Relaxed structures: Cmcm KCuO2(010) on P63/mmc WSe2(0001)

4 cells of KCuO2(010) on 10 of WSe2(0001), with [100] along [5-4-10]; the film is strained by +3.7% and −2.3% in the plane and −0.3% along its normal. The learned potential PET-MAD placed the film on the substrate, for up to three pairs of terminations. DFT then relaxed up to 6 Å on each side of the interface, with the rest of the substrate held and the rest of the film rigid, and the same atoms of each slab alone.

The interface (32 Cu, 32 K, 64 O, 80 Se and 40 W atoms), relaxed in r2SCAN+rVV10:
248
Lattice="-1.6497 8.5719 0 -9.8979 -5.7146 0 0 0 61.44" pbc="T T F"
Se -9.892 -1.912 6.826
Se -6.592 -1.912 6.826
Se -8.242 0.946 6.826
Se -4.942 0.946 6.826
Se -1.643 0.946 6.826
Se -9.892 3.803 6.826
Se -6.592 3.803 6.826
Se -3.293 3.803 6.826
Se -4.942 6.66 6.826
Se -1.643 6.66 6.826
W -9.894 -3.816 8.489
W -8.245 -0.959 8.489
W -4.945 -0.959 8.489
W -9.894 1.898 8.489
W -6.595 1.898 8.489
W -3.296 1.898 8.489
W -8.245 4.755 8.489
W -4.945 4.755 8.489
W -1.646 4.755 8.489
W -3.296 7.613 8.489
Se -9.894 -1.912 10.15
Se -6.595 -1.912 10.15
Se -8.245 0.945 10.15
Se -4.945 0.945 10.15
Se -1.646 0.945 10.15
Se -9.894 3.803 10.15
Se -6.595 3.803 10.15
Se -3.295 3.803 10.15
Se -4.945 6.66 10.15
Se -1.646 6.66 10.15
Se -9.898 -3.81 13.466
Se -6.599 -3.81 13.466
Se -8.248 -0.952 13.466
Se -4.949 -0.952 13.466
Se -1.65 -0.952 13.466
Se -9.898 1.905 13.466
Se -6.599 1.905 13.466
Se -3.299 1.905 13.466
Se -4.949 4.762 13.466
Se -1.65 4.762 13.466
W -8.248 -4.762 15.132
W -9.898 -1.905 15.132
W -6.599 -1.905 15.132
W -3.299 -1.905 15.132
W -8.248 0.952 15.132
W -4.949 0.952 15.132
W -1.65 0.952 15.132
W -6.599 3.81 15.132
W -3.299 3.81 15.132
W -1.65 6.667 15.132
Se -9.898 -3.81 16.798
Se -6.599 -3.81 16.798
Se -8.248 -0.952 16.798
Se -4.949 -0.952 16.798
Se -1.65 -0.952 16.798
Se -9.898 1.905 16.798
Se -6.599 1.905 16.798
Se -3.299 1.905 16.798
Se -4.949 4.762 16.798
Se -1.65 4.762 16.798
Se -8.248 -4.762 20.007
Se -9.898 -1.905 20.007
Se -6.599 -1.905 20.007
Se -3.299 -1.905 20.007
Se -8.248 0.952 20.007
Se -4.949 0.952 20.007
Se -1.65 0.952 20.007
Se -6.599 3.81 20.007
Se -3.299 3.81 20.007
Se -1.65 6.667 20.007
W -9.898 -3.81 21.673
W -6.599 -3.81 21.673
W -8.248 -0.952 21.673
W -4.949 -0.952 21.673
W -1.65 -0.952 21.673
W -9.898 1.905 21.673
W -6.599 1.905 21.673
W -3.299 1.905 21.673
W -4.949 4.762 21.673
W -1.65 4.762 21.673
Se -8.248 -4.762 23.34
Se -9.898 -1.905 23.34
Se -6.599 -1.905 23.34
Se -3.299 -1.905 23.34
Se -8.248 0.952 23.34
Se -4.949 0.952 23.34
Se -1.65 0.952 23.34
Se -6.599 3.81 23.34
Se -3.299 3.81 23.34
Se -1.65 6.667 23.34
Se -9.918 -3.809 26.627
Se -6.622 -3.812 26.631
Se -8.272 -0.955 26.636
Se -4.976 -0.958 26.624
Se -1.673 -0.958 26.625
Se -9.921 1.903 26.633
Se -6.626 1.899 26.627
Se -3.324 1.9 26.627
Se -4.975 4.76 26.625
Se -1.668 4.76 26.622
W -8.275 -4.761 28.297
W -9.927 -1.907 28.3
W -6.618 -1.906 28.3
W -3.328 -1.905 28.293
W -4.981 0.942 28.293
W -1.666 0.947 28.289
W -8.271 0.95 28.301
W -6.622 3.8 28.296
W -3.318 3.815 28.288
W -1.676 6.657 28.295
Se -3.322 1.903 29.931
Se -9.926 -3.812 29.967
Se -6.615 -3.817 29.958
Se -8.273 -0.959 29.967
Se -4.971 -0.955 29.973
Se -1.673 -0.953 29.958
Se -9.931 1.906 29.957
Se -6.619 1.901 29.969
Se -4.972 4.754 29.954
Se -1.676 4.759 29.972
K -7.937 -3.182 33.08
K -8.68 1.101 33.065
K -4.186 6.111 33.053
K -3.369 1.817 33.197
O -9.62 -1.224 33.983
O -7 -0.856 33.985
O -4.25 -0.56 33.993
O -1.64 -0.154 33.992
O -10.441 3.034 33.983
O -7.829 3.447 33.981
O -5.085 3.792 33.988
O -2.473 4.191 33.988
Cu -8.312 -1.032 35.235
Cu -5.629 -0.694 35.166
Cu -2.945 -0.351 35.246
Cu -0.266 0.025 35.165
Cu -9.136 3.247 35.233
Cu -6.459 3.624 35.162
Cu -3.78 4.001 35.241
Cu -1.096 4.344 35.163
O -9.685 -1.188 36.414
O -6.942 -0.861 36.416
O -4.324 -0.493 36.421
O -1.573 -0.155 36.421
O -10.507 3.093 36.414
O -7.766 3.424 36.413
O -5.153 3.823 36.417
O -2.404 4.157 36.417
K -5.222 -2.816 37.5
K -6.043 1.475 37.491
K -0.68 2.189 37.49
K -1.503 6.476 37.5
K -8.313 -1.018 38.672
K -2.952 -0.304 38.672
K -9.138 3.268 38.672
K -3.777 3.982 38.672
O -9.215 -3.349 39.751
O -6.585 -2.974 39.751
O -10.04 0.937 39.751
O -7.41 1.312 39.751
O -4.678 1.651 39.751
O -2.049 2.026 39.751
O -5.503 5.937 39.751
O -2.873 6.312 39.751
Cu -5.22 -2.803 40.946
Cu -6.045 1.483 40.946
Cu -0.683 2.198 40.946
Cu -1.508 6.484 40.946
Cu -7.901 -3.159 41.003
Cu -8.726 1.127 41.003
Cu -3.364 1.842 41.003
Cu -4.189 6.127 41.003
O -9.265 -3.335 42.197
O -6.534 -2.994 42.196
O -10.09 0.951 42.197
O -7.359 1.291 42.196
O -4.729 1.666 42.197
O -1.997 2.006 42.196
O -5.554 5.952 42.197
O -2.822 6.292 42.196
K -5.633 -0.662 43.278
K -0.271 0.052 43.278
K -6.458 3.624 43.278
K -1.096 4.338 43.278
K -7.901 -3.161 44.451
K -8.726 1.125 44.451
K -3.364 1.839 44.451
K -4.189 6.125 44.451
O -9.627 -1.206 45.53
O -6.998 -0.831 45.531
O -4.266 -0.492 45.53
O -1.636 -0.117 45.531
O -10.452 3.08 45.53
O -7.822 3.455 45.531
O -5.091 3.794 45.53
O -2.461 4.17 45.531
Cu -5.632 -0.66 46.725
Cu -0.271 0.055 46.725
Cu -6.457 3.626 46.725
Cu -1.096 4.341 46.725
Cu -8.313 -1.016 46.782
Cu -2.952 -0.302 46.782
Cu -9.138 3.27 46.782
Cu -3.777 3.984 46.782
O -9.678 -1.192 47.976
O -6.946 -0.851 47.976
O -4.316 -0.477 47.976
O -1.585 -0.137 47.976
O -10.503 3.094 47.976
O -7.771 3.434 47.976
O -5.141 3.808 47.976
O -2.41 4.149 47.976
K -5.22 -2.805 49.057
K -6.045 1.481 49.057
K -0.684 2.195 49.057
K -1.509 6.481 49.057
K -8.307 -1.023 50.23
K -2.946 -0.309 50.23
K -9.132 3.263 50.23
K -3.771 3.977 50.23
O -9.208 -3.366 51.299
O -6.594 -2.968 51.3
O -10.033 0.92 51.299
O -7.419 1.318 51.3
O -4.671 1.634 51.299
O -2.058 2.032 51.3
O -5.496 5.92 51.299
O -2.882 6.318 51.3
Cu -5.22 -2.808 52.478
Cu -6.045 1.478 52.478
Cu -0.683 2.193 52.478
Cu -1.508 6.479 52.478
Cu -7.902 -3.164 52.552
Cu -8.726 1.122 52.552
Cu -3.365 1.837 52.552
Cu -4.19 6.122 52.552
O -9.273 -3.318 53.73
O -6.529 -3.02 53.729
O -10.098 0.968 53.73
O -7.354 1.266 53.729
O -4.737 1.682 53.73
O -1.992 1.98 53.729
O -5.561 5.968 53.73
O -2.817 6.266 53.729
K -5.636 -0.667 54.623
K -0.275 0.048 54.623
K -6.461 3.619 54.623
K -1.1 4.334 54.623

The strained slab of Cmcm KCuO2(010) alone (32 Cu, 32 K and 64 O atoms), relaxed in r2SCAN+rVV10:
128
Lattice="-1.6497 8.5719 0 -9.8979 -5.7146 0 0 0 34.56" pbc="T T F"
K -7.904 -3.154 6.505
K -8.729 1.132 6.505
K -3.368 1.847 6.505
K -4.192 6.133 6.505
O -9.62 -1.208 7.405
O -7.01 -0.814 7.405
O -4.259 -0.494 7.405
O -1.648 -0.099 7.405
O -10.445 3.078 7.405
O -7.835 3.472 7.405
O -5.084 3.792 7.405
O -2.473 4.186 7.405
Cu -5.634 -0.654 8.582
Cu -0.273 0.06 8.582
Cu -6.459 3.632 8.582
Cu -1.098 4.346 8.582
Cu -8.315 -1.011 8.659
Cu -2.954 -0.297 8.659
Cu -9.14 3.275 8.659
Cu -3.779 3.989 8.659
O -9.688 -1.181 9.835
O -6.941 -0.845 9.835
O -4.327 -0.466 9.835
O -1.58 -0.13 9.835
O -10.513 3.105 9.835
O -7.766 3.441 9.835
O -5.152 3.82 9.835
O -2.405 4.156 9.835
K -5.222 -2.798 10.915
K -6.046 1.488 10.915
K -0.685 2.203 10.915
K -1.51 6.489 10.915
K -8.315 -1.01 12.088
K -2.954 -0.296 12.088
K -9.14 3.276 12.088
K -3.779 3.99 12.088
O -9.217 -3.342 13.167
O -6.587 -2.966 13.168
O -10.042 0.944 13.167
O -7.412 1.32 13.168
O -4.68 1.659 13.167
O -2.05 2.034 13.168
O -5.505 5.945 13.167
O -2.875 6.32 13.168
Cu -7.902 -3.151 14.419
Cu -5.222 -2.795 14.363
Cu -8.727 1.135 14.419
Cu -6.046 1.491 14.363
Cu -3.366 1.849 14.419
Cu -0.685 2.205 14.363
Cu -4.191 6.135 14.419
Cu -1.51 6.491 14.363
O -9.267 -3.327 15.613
O -6.536 -2.987 15.613
O -10.092 0.959 15.613
O -7.36 1.299 15.613
O -4.731 1.673 15.613
O -1.999 2.013 15.613
O -5.555 5.959 15.613
O -2.824 6.299 15.613
K -5.635 -0.655 16.694
K -0.273 0.06 16.694
K -6.459 3.632 16.694
K -1.098 4.346 16.694
K -7.903 -3.153 17.868
K -8.728 1.133 17.868
K -3.366 1.847 17.868
K -4.191 6.133 17.868
O -9.629 -1.199 18.947
O -7 -0.823 18.948
O -4.268 -0.484 18.947
O -1.638 -0.109 18.948
O -10.454 3.087 18.947
O -7.824 3.463 18.948
O -5.093 3.802 18.947
O -2.463 4.177 18.948
Cu -5.634 -0.652 20.142
Cu -0.273 0.062 20.142
Cu -6.459 3.634 20.142
Cu -1.097 4.348 20.142
Cu -8.315 -1.008 20.199
Cu -2.954 -0.294 20.199
Cu -9.14 3.278 20.199
Cu -3.778 3.992 20.199
O -9.68 -1.184 21.393
O -6.948 -0.844 21.392
O -4.318 -0.47 21.393
O -1.587 -0.13 21.392
O -10.505 3.102 21.393
O -7.773 3.442 21.392
O -5.143 3.816 21.393
O -2.411 4.156 21.392
K -5.222 -2.797 22.474
K -6.047 1.489 22.474
K -0.686 2.203 22.474
K -1.51 6.489 22.474
K -8.309 -1.016 23.647
K -2.948 -0.301 23.647
K -9.134 3.27 23.647
K -3.773 3.985 23.647
O -9.21 -3.359 24.716
O -6.596 -2.961 24.716
O -10.035 0.928 24.716
O -7.421 1.325 24.716
O -4.673 1.642 24.716
O -2.059 2.04 24.716
O -5.498 5.928 24.716
O -2.884 6.326 24.716
Cu -5.222 -2.8 25.895
Cu -6.047 1.486 25.895
Cu -0.685 2.2 25.895
Cu -1.51 6.486 25.895
Cu -7.903 -3.156 25.969
Cu -8.728 1.13 25.969
Cu -3.367 1.844 25.969
Cu -4.192 6.13 25.969
O -9.275 -3.311 27.147
O -6.53 -3.013 27.146
O -10.1 0.975 27.147
O -7.355 1.274 27.146
O -4.738 1.69 27.147
O -1.994 1.988 27.146
O -5.563 5.976 27.147
O -2.819 6.274 27.146
K -5.638 -0.659 28.039
K -0.277 0.055 28.039
K -6.463 3.627 28.039
K -1.101 4.341 28.039
